Relaxed structures from a DFT study of the (22-47) twin boundary in WC-type TaN

They can include metastable forms and reference structures, such as a clean host or a free molecule. Learned potentials proposed many of the starting structures, and made any amorphous part.

One form of the boundary (70 N and 70 Ta atoms), relaxed in r2SCAN:
140
Lattice="5.0862 0 0 -2.5431 11.7864 0 0 0 26.6286" pbc="T T T"
Ta 0.741 6.5 0.069
N -0.95 9.763 0.246
Ta 3.289 1.278 0.392
N 1.586 4.537 0.592
Ta 3.285 7.77 0.806
N 1.597 11.057 0.931
Ta 0.742 2.56 1.111
N -0.956 5.803 1.329
Ta 0.748 9.044 1.51
N 1.589 0.569 1.634
Ta 3.288 3.832 1.864
N 1.58 7.094 2.073
Ta -1.789 10.343 2.207
N 4.127 1.883 2.368
Ta 0.727 5.109 2.615
N -0.954 8.369 2.787
Ta 0.74 11.67 2.854
N 1.575 3.137 3.093
Ta 3.273 6.356 3.366
N 1.599 9.67 3.418
Ta 0.751 1.14 3.584
N -0.924 4.395 3.767
N -0.894 10.96 4.02
Ta 0.68 7.666 4.088
Ta 3.274 2.534 4.459
N 1.546 5.746 4.557
N 4.048 0.547 4.689
Ta -1.73 9.024 4.844
Ta 0.843 3.771 5.218
N -1.045 7.056 5.185
Ta 0.879 10.341 5.276
N 1.579 1.746 5.408
Ta 0.031 1.024 6.342
N 2.517 3.968 6.384
Ta 2.545 6.256 6.366
N 2.567 10.464 6.357
Ta -0.823 10.384 7.432
Ta 4.162 3.744 7.501
N 1.055 7.082 7.525
Ta 1.755 9.047 7.873
N 1.03 0.586 8.042
N 3.547 5.779 8.157
Ta 1.747 2.593 8.273
Ta -0.676 7.709 8.617
N 0.909 11.029 8.671
N 0.917 4.419 8.957
Ta 4.332 1.211 9.105
Ta 1.819 6.394 9.349
N -1.588 9.717 9.279
N 3.498 3.183 9.615
Ta -0.73 11.729 9.849
N 0.963 8.417 9.918
Ta -0.729 5.151 10.092
N 0.946 1.926 10.34
Ta 1.794 10.401 10.49
N 3.51 7.139 10.636
Ta 1.799 3.875 10.854
N 3.495 0.617 11.07
Ta -0.741 9.094 11.194
N 0.956 5.849 11.38
Ta 4.334 2.608 11.591
N -1.595 11.107 11.771
Ta 1.805 7.82 11.901
N 3.499 4.585 12.119
Ta 1.795 1.325 12.316
N 0.953 9.81 12.456
Ta -0.739 6.549 12.64
N 0.948 3.311 12.848
Ta 4.343 0.024 13.008
N -1.588 8.523 13.171
Ta 1.802 5.286 13.383
N 3.493 2.023 13.561
Ta -0.746 10.508 13.706
N 0.957 7.249 13.906
Ta -0.742 4.016 14.12
N 0.946 0.73 14.246
Ta 1.801 9.227 14.425
N 3.499 5.984 14.643
Ta 1.795 2.742 14.824
N 0.954 11.217 14.948
Ta -0.745 7.955 15.179
N 0.963 4.692 15.387
Ta 4.332 1.444 15.521
N -1.584 9.904 15.682
Ta 1.816 6.677 15.929
N 3.497 3.417 16.101
Ta 1.803 0.117 16.168
N 0.968 8.649 16.407
N 0.944 2.116 16.733
Ta -0.73 5.43 16.68
Ta 1.792 10.646 16.898
N 3.467 7.392 17.082
N 3.437 0.826 17.334
Ta 1.863 4.12 17.403
Ta -0.731 9.253 17.774
N 0.997 6.04 17.871
N -1.505 11.239 18.004
Ta 4.273 2.762 18.158
N 3.589 4.731 18.499
Ta 1.7 8.015 18.532
Ta 1.664 1.445 18.59
N 0.964 10.04 18.722
N -0.024 1.323 19.671
Ta -0.002 5.53 19.68
N 0.026 7.818 19.698
Ta 2.512 10.762 19.656
Ta 3.366 1.402 20.746
N 1.488 4.704 20.839
Ta -1.619 8.042 20.815
Ta 0.788 2.739 21.187
N 1.513 11.2 21.356
N -1.004 6.008 21.471
Ta 0.796 9.194 21.587
Ta 3.219 4.077 21.931
N 1.634 0.757 21.986
N 1.627 7.367 22.272
Ta -1.788 10.575 22.419
N 4.131 2.069 22.593
Ta 0.724 5.392 22.663
N -0.955 8.603 22.93
Ta 3.273 0.057 23.164
N 1.58 3.369 23.232
Ta 3.272 6.636 23.406
N 1.597 9.861 23.654
Ta 0.749 1.386 23.804
N -0.967 4.647 23.95
Ta 0.744 7.911 24.168
N -0.952 11.169 24.385
Ta 3.284 2.693 24.508
N 1.587 5.937 24.695
Ta -1.791 9.179 24.905
N 4.138 0.679 25.085
Ta 0.738 3.966 25.215
N -0.956 7.202 25.433
Ta 0.748 10.461 25.631
N 1.59 1.976 25.77
Ta 3.282 5.237 25.955
N 1.595 8.475 26.162
Ta -1.8 11.763 26.322
N 4.131 3.263 26.486

One form of the boundary (66 N and 66 Ta atoms), relaxed in r2SCAN:
132
Lattice="5.0862 0 0 -2.5431 11.7864 0 0 0 25.402" pbc="T T T"
N -0.938 9.822 0.169
Ta 3.3 1.261 0.406
N 1.61 4.539 0.544
Ta 3.305 7.838 0.698
N 1.607 11.087 0.912
Ta 0.76 2.531 1.12
N -0.942 5.839 1.241
Ta 0.767 9.116 1.423
N 1.6 0.584 1.676
Ta 3.308 3.83 1.829
N 1.593 7.151 1.949
Ta -1.786 10.395 2.187
N 4.141 1.85 2.402
Ta 0.746 5.148 2.471
N -0.928 8.426 2.643
N 1.602 3.151 3.045
Ta 0.74 11.628 2.976
Ta 3.303 6.439 3.184
N 1.655 9.657 3.305
Ta 0.692 1.148 3.71
N -0.891 4.454 3.651
Ta 0.738 7.756 3.942
N -0.979 10.983 4.191
N 1.53 5.819 4.309
Ta 3.354 2.499 4.463
Ta -1.891 9.031 4.736
N 4.046 0.531 4.804
Ta 0.867 3.824 4.913
N -0.986 7.182 4.976
N 2.543 3.914 6.001
Ta 2.543 6.351 6.001
Ta 0 11.52 6.001
N 0.986 7.182 7.025
Ta 4.219 3.824 7.088
N 1.04 0.531 7.198
Ta 1.891 9.031 7.265
Ta 1.732 2.499 7.539
N 3.557 5.819 7.693
N 0.979 10.983 7.81
Ta -0.738 7.756 8.059
Ta 4.395 1.148 8.292
N 0.891 4.454 8.351
N -1.655 9.657 8.696
Ta 1.783 6.439 8.817
N 3.484 3.151 8.956
Ta -0.74 11.628 9.026
N 0.928 8.426 9.359
Ta -0.746 5.148 9.531
N 0.946 1.85 9.6
Ta 1.786 10.395 9.814
N 3.493 7.151 10.052
Ta 1.778 3.83 10.173
N 3.487 0.584 10.326
Ta -0.767 9.116 10.579
N 0.942 5.839 10.761
Ta 4.327 2.531 10.881
N -1.607 11.087 11.089
Ta 1.781 7.838 11.304
N 3.476 4.539 11.458
Ta 1.786 1.261 11.596
N 0.938 9.822 11.833
Ta -0.759 6.546 12.008
N 0.936 3.246 12.145
Ta 4.328 0 12.351
N -1.607 8.541 12.558
Ta 1.784 5.24 12.695
N 3.481 1.964 12.87
Ta -0.757 10.525 13.107
N 0.933 7.247 13.245
Ta -0.762 3.948 13.399
N 0.936 0.699 13.613
Ta 1.783 9.256 13.821
N 3.485 5.947 13.942
Ta 1.776 2.67 14.124
N 0.943 11.203 14.377
Ta -0.765 7.957 14.53
N 0.95 4.636 14.65
Ta 4.329 1.392 14.888
N -1.598 9.936 15.103
Ta 1.797 6.638 15.172
N 3.471 3.36 15.344
Ta 1.803 0.159 15.677
N 0.941 8.635 15.746
Ta -0.76 5.347 15.885
N 0.888 2.129 16.007
N 3.435 7.333 16.352
Ta 1.852 10.638 16.411
Ta 1.805 4.03 16.643
N 3.522 0.803 16.892
N 1.013 5.967 17.01
Ta -0.811 9.288 17.164
Ta 4.434 2.755 17.437
N -1.503 11.255 17.505
Ta 1.676 7.962 17.614
N 3.529 4.604 17.677
Ta 2.543 0.267 18.702
Ta 0 5.435 18.702
N 0 7.873 18.702
N 1.557 4.604 19.726
Ta -1.676 7.962 19.789
N 1.503 11.255 19.899
Ta 0.652 2.755 19.966
Ta 0.811 9.288 20.24
N -1.013 5.967 20.394
N 1.564 0.803 20.511
Ta 3.281 4.03 20.76
Ta -1.852 10.638 20.993
N 1.652 7.333 21.052
N 4.198 2.129 21.397
Ta 0.76 5.347 21.518
Ta 3.283 0.159 21.727
N -0.941 8.635 21.657
N 1.615 3.36 22.06
Ta 3.289 6.638 22.232
N 1.598 9.936 22.301
Ta 0.757 1.392 22.515
N -0.95 4.636 22.753
Ta 0.765 7.957 22.874
N -0.943 11.203 23.027
Ta 3.31 2.67 23.28
N 1.601 5.947 23.462
Ta -1.783 9.256 23.582
N 4.15 0.699 23.79
Ta 0.762 3.948 24.005
N -0.933 7.247 24.159
Ta 0.757 10.525 24.297
N 1.606 1.964 24.534
Ta 3.302 5.24 24.709
N 1.607 8.541 24.846
Ta 0.758 0 25.052
N 4.15 3.246 25.259
Ta 0.759 6.546 25.396

The cleaved cell (70 N and 70 Ta atoms, net moment 3.7 μB), relaxed in r2SCAN:
140
Lattice="5.0862 0 0 -2.5431 11.7864 0 0 0 39.6286" pbc="T T F"
N 3.37 4.746 6.345
Ta 2.759 6.467 7.026
N -1.617 8.431 7.123
Ta -0.755 10.274 7.654
N 1.029 7.082 7.843
Ta 4.174 3.887 7.894
N 1.027 0.524 8.217
Ta 1.783 9.044 8.301
Ta 1.715 2.464 8.598
N 3.529 5.805 8.687
N 0.897 10.967 8.94
Ta -0.668 7.734 9.008
Ta 4.349 1.142 9.27
N 0.868 4.417 9.287
N -1.571 9.716 9.559
Ta 1.784 6.389 9.762
N 3.451 3.181 9.908
Ta -0.751 11.691 10.097
N 0.986 8.414 10.287
Ta -0.752 5.13 10.495
N 0.926 1.876 10.603
Ta 1.783 10.398 10.815
N 3.496 7.14 11.024
Ta 1.774 3.845 11.168
N 3.49 0.604 11.327
Ta -0.742 9.099 11.539
N 0.943 5.837 11.736
Ta 4.317 2.568 11.874
N -1.6 11.098 12.068
Ta 1.799 7.819 12.262
N 3.482 4.557 12.456
Ta 1.786 1.3 12.604
N 0.945 9.809 12.785
Ta -0.751 6.543 12.995
N 0.933 3.283 13.154
Ta 4.333 0.015 13.312
N -1.597 8.52 13.513
Ta 1.79 5.263 13.717
N 3.481 2.004 13.859
Ta -0.757 10.504 14.029
N 0.947 7.239 14.248
Ta -0.754 3.992 14.435
N 0.936 0.717 14.551
Ta 1.79 9.224 14.76
N 3.488 5.967 14.976
Ta 1.782 2.718 15.135
N 0.944 11.211 15.263
Ta -0.757 7.949 15.516
N 0.951 4.674 15.708
Ta 4.321 1.43 15.832
N -1.594 9.899 16.005
Ta 1.803 6.663 16.258
N 3.486 3.402 16.416
Ta 1.793 0.108 16.485
N 0.959 8.638 16.745
Ta -0.742 5.415 17.001
N 0.93 2.102 17.051
Ta 1.784 10.642 17.221
N 3.453 7.382 17.412
N 3.433 0.817 17.651
Ta 1.854 4.103 17.722
Ta -0.742 9.247 18.106
N 0.99 6.024 18.194
N -1.513 11.23 18.318
Ta 4.271 2.756 18.48
N 3.583 4.716 18.819
Ta 1.702 8.02 18.843
Ta 1.682 1.427 18.914
N 0.959 10.037 19.049
N -0.026 1.313 19.989
Ta -0.006 5.52 19.996
N 0.02 7.812 20.013
Ta 2.508 10.77 19.979
Ta 3.348 1.385 21.059
Ta -1.62 8.048 21.14
N 1.486 4.696 21.156
Ta 0.781 2.738 21.501
N 1.519 11.192 21.686
N -1.005 6.001 21.787
Ta 0.801 9.19 21.902
Ta 3.22 4.07 22.245
N 1.631 0.748 22.307
N 1.631 7.364 22.588
Ta -1.787 10.572 22.744
N 4.139 2.061 22.911
Ta 0.728 5.388 22.979
N -0.952 8.597 23.246
Ta 3.276 0.05 23.488
N 1.582 3.362 23.549
Ta 3.277 6.631 23.72
N 1.601 9.857 23.982
Ta 0.752 1.377 24.127
N -0.964 4.64 24.263
Ta 0.749 7.909 24.483
N -0.947 11.161 24.714
Ta 3.289 2.68 24.823
N 1.59 5.933 25.005
Ta -1.786 9.174 25.228
N 4.143 0.669 25.413
Ta 0.741 3.958 25.525
N -0.954 7.199 25.751
Ta 0.754 10.453 25.958
N 1.594 1.963 26.092
Ta 3.285 5.232 26.261
N 1.601 8.472 26.489
Ta -1.795 11.751 26.651
N 4.136 3.247 26.798
Ta 0.743 6.502 26.998
N -0.943 9.754 27.209
Ta 3.291 1.26 27.347
N 1.587 4.526 27.511
Ta 3.292 7.767 27.762
N 1.603 11.046 27.907
Ta 0.742 2.542 28.049
N -0.968 5.805 28.266
Ta 0.752 9.041 28.47
N 1.598 0.549 28.602
Ta 3.287 3.821 28.779
N 1.6 7.079 29.009
Ta -1.778 10.333 29.172
N 4.125 1.849 29.317
Ta 0.72 5.107 29.495
N -0.943 8.363 29.738
Ta 0.752 11.642 29.845
N 1.569 3.155 30.048
Ta 3.233 6.337 30.353
N 1.597 9.68 30.424
Ta 0.772 1.156 30.549
N -0.923 4.36 30.663
Ta 0.737 7.626 31.038
N -0.879 10.946 31.03
Ta 3.312 2.449 31.321
N 1.471 5.696 31.396
N 4.116 0.51 31.685
Ta -1.751 9.009 31.734
Ta 0.678 3.72 31.934
Ta 0.811 10.207 32.298
N 1.569 1.907 32.472
Ta 0.229 0.544 33.208
N 2.581 10.361 33.284

One form of the boundary (70 N and 70 Ta atoms, net moment 3.7 μB), relaxed in r2SCAN:
140
Lattice="5.0862 0 0 -2.5431 11.7864 0 0 0 26.6216" pbc="T T T"
Ta 0.752 6.503 0.068
N -0.939 9.765 0.247
Ta 3.299 1.281 0.391
N 1.597 4.539 0.591
Ta 3.296 7.772 0.805
N 1.609 11.058 0.931
Ta 0.753 2.562 1.11
N -0.946 5.804 1.328
Ta 0.76 9.048 1.512
N 1.599 0.57 1.632
Ta 3.299 3.833 1.863
N 1.591 7.095 2.074
Ta -1.779 10.343 2.206
N 4.137 1.884 2.365
Ta 0.74 5.112 2.613
N -0.945 8.369 2.788
Ta 0.749 11.672 2.85
N 1.585 3.142 3.099
Ta 3.285 6.356 3.364
N 1.613 9.671 3.424
Ta 0.759 1.141 3.581
N -0.912 4.395 3.767
N -0.889 10.962 4.02
Ta 0.687 7.669 4.091
Ta 3.283 2.534 4.46
N 1.55 5.75 4.554
N 4.056 0.552 4.68
Ta -1.73 9.015 4.854
Ta 0.838 3.761 5.206
N -1.044 7.055 5.185
Ta 0.858 10.355 5.276
N 1.583 1.747 5.407
Ta 0.034 1.015 6.339
N 2.52 3.97 6.376
Ta 2.543 6.253 6.363
N 2.564 10.465 6.353
Ta -0.811 10.395 7.424
Ta 4.161 3.733 7.505
N 1.051 7.08 7.521
Ta 1.754 9.037 7.86
N 1.02 0.587 8.046
N 3.542 5.779 8.154
Ta 1.737 2.593 8.267
Ta -0.685 7.708 8.61
N 0.905 11.029 8.667
N 0.905 4.418 8.953
Ta 4.325 1.207 9.103
Ta 1.806 6.392 9.346
N -1.603 9.714 9.271
N 3.489 3.184 9.607
Ta -0.739 11.727 9.848
N 0.953 8.413 9.912
Ta -0.741 5.149 10.088
N 0.936 1.923 10.339
Ta 1.785 10.397 10.487
N 3.499 7.136 10.63
Ta 1.788 3.872 10.85
N 3.485 0.615 11.068
Ta -0.753 9.094 11.187
N 0.945 5.847 11.376
Ta 4.324 2.606 11.588
N -1.605 11.104 11.767
Ta 1.794 7.818 11.896
N 3.488 4.582 12.115
Ta 1.784 1.324 12.313
N 0.942 9.808 12.451
Ta -0.75 6.548 12.636
N 0.938 3.309 12.844
Ta 4.333 0.022 13.004
N -1.599 8.522 13.167
Ta 1.791 5.284 13.379
N 3.482 2.022 13.558
Ta -0.756 10.505 13.702
N 0.946 7.248 13.902
Ta -0.752 4.014 14.116
N 0.935 0.729 14.242
Ta 1.79 9.225 14.42
N 3.489 5.983 14.639
Ta 1.783 2.739 14.823
N 0.944 11.216 14.943
Ta -0.756 7.954 15.174
N 0.952 4.691 15.385
Ta 4.322 1.443 15.517
N -1.594 9.903 15.675
Ta 1.803 6.674 15.923
N 3.488 3.418 16.099
Ta 1.794 0.115 16.161
N 0.958 8.644 16.41
N 0.93 2.115 16.735
Ta -0.742 5.43 16.675
Ta 1.785 10.645 16.892
N 3.455 7.391 17.078
N 3.432 0.824 17.33
Ta 1.856 4.118 17.401
Ta -0.74 9.252 17.77
N 0.993 6.036 17.865
N -1.513 11.234 17.991
Ta 4.273 2.771 18.164
N 3.587 4.732 18.496
Ta 1.705 8.026 18.516
Ta 1.685 1.431 18.587
N 0.96 10.04 18.718
Ta 2.509 10.771 19.65
N -0.021 1.321 19.664
Ta 0 5.533 19.673
N 0.023 7.816 19.687
Ta 3.354 1.392 20.735
N 1.492 4.706 20.832
Ta -1.618 8.054 20.815
Ta 0.789 2.749 21.171
N 1.523 11.2 21.357
N -0.999 6.007 21.465
Ta 0.807 9.194 21.578
Ta 3.228 4.079 21.92
N 1.638 0.758 21.978
N 1.638 7.369 22.264
Ta -1.782 10.579 22.413
N 4.146 2.072 22.582
Ta 0.737 5.395 22.657
N -0.946 8.603 22.918
Ta 3.282 0.059 23.158
N 1.59 3.373 23.223
Ta 3.284 6.637 23.399
N 1.607 9.863 23.649
Ta 0.759 1.39 23.798
N -0.956 4.65 23.94
Ta 0.755 7.914 24.161
N -0.942 11.171 24.379
Ta 3.296 2.693 24.498
N 1.598 5.939 24.686
Ta -1.78 9.181 24.898
N 4.148 0.682 25.078
Ta 0.749 3.969 25.207
N -0.945 7.204 25.426
Ta 0.759 10.463 25.624
N 1.601 1.978 25.762
Ta 3.293 5.238 25.947
N 1.605 8.478 26.155
Ta -1.79 11.765 26.315
N 4.142 3.265 26.478

One form of the boundary (64 N and 64 Ta atoms), relaxed in r2SCAN:
128
Lattice="5.0862 0 0 -2.5431 11.7864 0 0 0 23.9682" pbc="T T T"
Ta 2.876 7.495 0.135
N 1.19 10.749 0.297
Ta 0.331 2.24 0.454
N 3.719 5.507 0.632
Ta 0.332 8.763 0.875
N 1.182 0.251 0.996
Ta 2.87 3.518 1.166
N 1.155 6.799 1.387
Ta 2.894 10.042 1.582
N 3.724 1.537 1.698
Ta 0.318 4.82 1.898
N -1.36 8.08 2.138
Ta 0.349 11.324 2.252
N 1.165 2.829 2.425
Ta 2.843 6.097 2.592
N 1.178 9.343 2.876
Ta 0.332 0.84 2.968
N 3.689 4.145 3.109
Ta 0.335 7.343 3.48
N -1.318 10.651 3.546
Ta 2.872 2.078 3.665
N 1.191 5.37 3.816
N 3.761 0.162 4.071
Ta 2.843 8.63 4.159
Ta 0.306 3.416 4.365
N 1.079 1.48 4.949
Ta 0.475 10.165 4.894
Ta 2.917 4.958 5.048
N 3.783 2.785 5.402
N 1.242 7.989 5.369
Ta -2.023 11.218 5.551
N -1.227 6.201 6.294
Ta 2.119 2.781 6.46
Ta -0.336 8.036 6.646
N 1.384 11.3 6.628
N 1.49 4.836 6.937
Ta 4.686 1.687 7.022
N -1.056 10.058 7.221
Ta 2.163 6.809 7.388
Ta 2.309 0.176 7.774
N 3.867 3.49 7.814
Ta -0.32 5.443 8.079
N 1.335 8.706 8.069
N 1.336 2.208 8.387
Ta 2.254 10.645 8.439
N -1.194 7.445 8.668
Ta 2.215 4.2 8.909
N 3.938 0.91 9.047
Ta -0.315 9.418 9.196
N 1.362 6.165 9.392
Ta -0.344 2.898 9.625
N -1.168 11.415 9.742
Ta 2.203 8.134 9.933
N 3.909 4.886 10.139
Ta 2.207 1.607 10.312
N 1.373 10.126 10.462
Ta -0.336 6.849 10.641
N 1.363 3.596 10.882
Ta 4.757 0.32 11.006
N -1.174 8.845 11.184
Ta 2.211 5.575 11.385
N 3.899 2.307 11.588
Ta -0.331 10.829 11.717
N 1.364 7.559 11.911
Ta -0.333 4.292 12.119
N 1.353 1.037 12.281
Ta 2.212 9.546 12.438
N -1.176 6.28 12.617
Ta 2.211 3.024 12.86
N 1.361 11.535 12.98
Ta -0.327 8.268 13.15
N 1.388 4.987 13.371
Ta -0.351 1.745 13.566
N -1.181 10.249 13.682
Ta 2.225 6.967 13.882
N 3.903 3.706 14.122
Ta 2.194 0.463 14.236
N 1.378 8.958 14.409
Ta -0.3 5.689 14.576
N 1.365 2.443 14.86
Ta 2.211 10.947 14.953
N -1.146 7.641 15.093
N 3.861 1.135 15.53
Ta 2.208 4.443 15.464
Ta -0.329 9.708 15.649
N 1.352 6.416 15.8
Ta -0.3 3.156 16.143
N -1.218 11.625 16.055
Ta 2.238 8.37 16.349
Ta 2.069 1.622 16.878
N 1.464 10.307 16.933
Ta -0.374 6.829 17.032
N 1.301 3.797 17.353
N -1.24 9.002 17.387
Ta 4.566 0.568 17.535
N 3.77 5.586 18.278
Ta 0.424 9.006 18.444
N 1.16 0.487 18.612
Ta 2.879 3.75 18.63
N 1.053 6.95 18.921
Ta -2.143 10.099 19.006
N 3.599 1.729 19.205
Ta 0.38 4.977 19.372
N -1.324 8.296 19.798
Ta 0.234 11.61 19.758
N 1.208 3.08 20.053
Ta 2.863 6.344 20.063
Ta 0.289 1.141 20.423
N 1.207 9.578 20.372
N 3.737 4.341 20.653
Ta 0.328 7.587 20.893
N -1.395 10.877 21.031
Ta 2.858 2.368 21.181
N 1.181 5.621 21.376
Ta 2.887 8.889 21.609
N 3.711 0.372 21.726
Ta 0.34 3.653 21.917
N -1.366 6.901 22.123
Ta 0.336 10.179 22.296
N 1.171 1.66 22.446
Ta 2.879 4.938 22.625
N 1.18 8.191 22.866
Ta -2.214 11.467 22.99
N 3.717 2.942 23.168
Ta 0.333 6.212 23.369
N -1.356 9.479 23.572
Ta 2.874 0.957 23.701
N 1.179 4.227 23.895

One form of the boundary (66 N and 66 Ta atoms, net moment 4.2 μB), relaxed in r2SCAN:
132
Lattice="5.0862 0 0 -2.5431 11.7864 0 0 0 25.383" pbc="T T T"
N -0.928 9.822 0.169
Ta 3.31 1.261 0.405
N 1.62 4.538 0.542
Ta 3.315 7.84 0.699
N 1.617 11.087 0.912
Ta 0.771 2.532 1.122
N -0.932 5.839 1.239
Ta 0.777 9.116 1.423
N 1.609 0.582 1.678
Ta 3.317 3.828 1.827
N 1.601 7.153 1.947
Ta -1.777 10.394 2.19
N 4.15 1.849 2.402
Ta 0.755 5.149 2.464
N -0.917 8.428 2.647
N 1.618 3.152 3.049
Ta 0.753 11.625 2.974
Ta 3.309 6.437 3.181
N 1.662 9.659 3.305
N -0.885 4.454 3.649
Ta 0.698 1.15 3.711
Ta 0.742 7.761 3.946
N -0.979 10.993 4.191
N 1.536 5.824 4.295
Ta 3.357 2.49 4.474
Ta -1.883 9.02 4.748
N 4.047 0.531 4.802
Ta 0.847 3.839 4.909
N -0.984 7.168 4.974
N 2.543 3.922 5.996
Ta 2.543 6.334 5.996
Ta 0 11.523 5.996
N 0.984 7.168 7.017
Ta 4.239 3.839 7.083
N 1.04 0.531 7.19
Ta 1.883 9.02 7.244
Ta 1.73 2.49 7.518
N 3.55 5.824 7.696
N 0.979 10.993 7.8
Ta -0.742 7.761 8.045
Ta 4.388 1.15 8.281
N 0.885 4.454 8.343
N -1.662 9.659 8.686
Ta 1.777 6.437 8.81
N 3.469 3.152 8.942
Ta -0.753 11.625 9.018
N 0.917 8.428 9.344
Ta -0.755 5.149 9.527
N 0.936 1.849 9.59
Ta 1.777 10.394 9.802
N 3.485 7.153 10.044
Ta 1.769 3.828 10.165
N 3.477 0.582 10.314
Ta -0.777 9.116 10.569
N 0.932 5.839 10.753
Ta 4.315 2.532 10.87
N -1.617 11.087 11.079
Ta 1.771 7.84 11.293
N 3.466 4.538 11.45
Ta 1.776 1.261 11.586
N 0.928 9.822 11.823
Ta -0.769 6.547 11.999
N 0.926 3.244 12.135
Ta 4.318 0 12.342
N -1.617 8.542 12.548
Ta 1.775 5.239 12.684
N 3.471 1.964 12.86
Ta -0.767 10.526 13.097
N 0.923 7.249 13.234
Ta -0.772 3.947 13.39
N 0.926 0.699 13.604
Ta 1.772 9.255 13.813
N 3.475 5.947 13.93
Ta 1.766 2.671 14.115
N 0.934 11.204 14.369
Ta -0.774 7.959 14.519
N 0.942 4.634 14.639
Ta 4.32 1.393 14.881
N -1.607 9.937 15.093
Ta 1.788 6.637 15.156
N 3.461 3.358 15.339
Ta 1.79 0.161 15.665
N 0.925 8.635 15.741
Ta -0.766 5.349 15.873
N 0.881 2.127 15.997
N 3.428 7.332 16.341
Ta 1.845 10.637 16.402
Ta 1.801 4.026 16.638
N 3.522 0.793 16.883
N 1.007 5.963 16.987
Ta -0.813 9.297 17.165
Ta 4.426 2.766 17.439
N -1.503 11.255 17.493
Ta 1.696 7.947 17.6
N 3.527 4.619 17.666
Ta 2.543 0.264 18.687
Ta 0 5.453 18.687
N 0 7.864 18.687
N 1.559 4.619 19.709
Ta -1.696 7.947 19.774
Ta 0.66 2.766 19.936
N 1.503 11.255 19.882
Ta 0.813 9.297 20.209
N -1.007 5.963 20.388
N 1.564 0.793 20.492
Ta 3.285 4.026 20.737
N 1.658 7.332 21.034
Ta -1.845 10.637 20.973
N 4.205 2.127 21.378
Ta 0.766 5.349 21.502
N -0.925 8.635 21.634
Ta 3.296 0.161 21.709
N 1.626 3.358 22.036
Ta 3.298 6.637 22.219
N 1.607 9.937 22.281
Ta 0.767 1.393 22.493
N -0.942 4.634 22.736
Ta 0.774 7.959 22.856
N -0.934 11.204 23.006
Ta 3.32 2.671 23.26
N 1.611 5.947 23.445
Ta -1.772 9.255 23.562
N 4.16 0.699 23.771
Ta 0.772 3.947 23.985
N -0.923 7.249 24.141
Ta 0.767 10.526 24.278
N 1.616 1.964 24.514
Ta 3.312 5.239 24.69
N 1.617 8.542 24.826
Ta 0.769 0 25.033
N 4.16 3.244 25.24
Ta 0.769 6.547 25.376
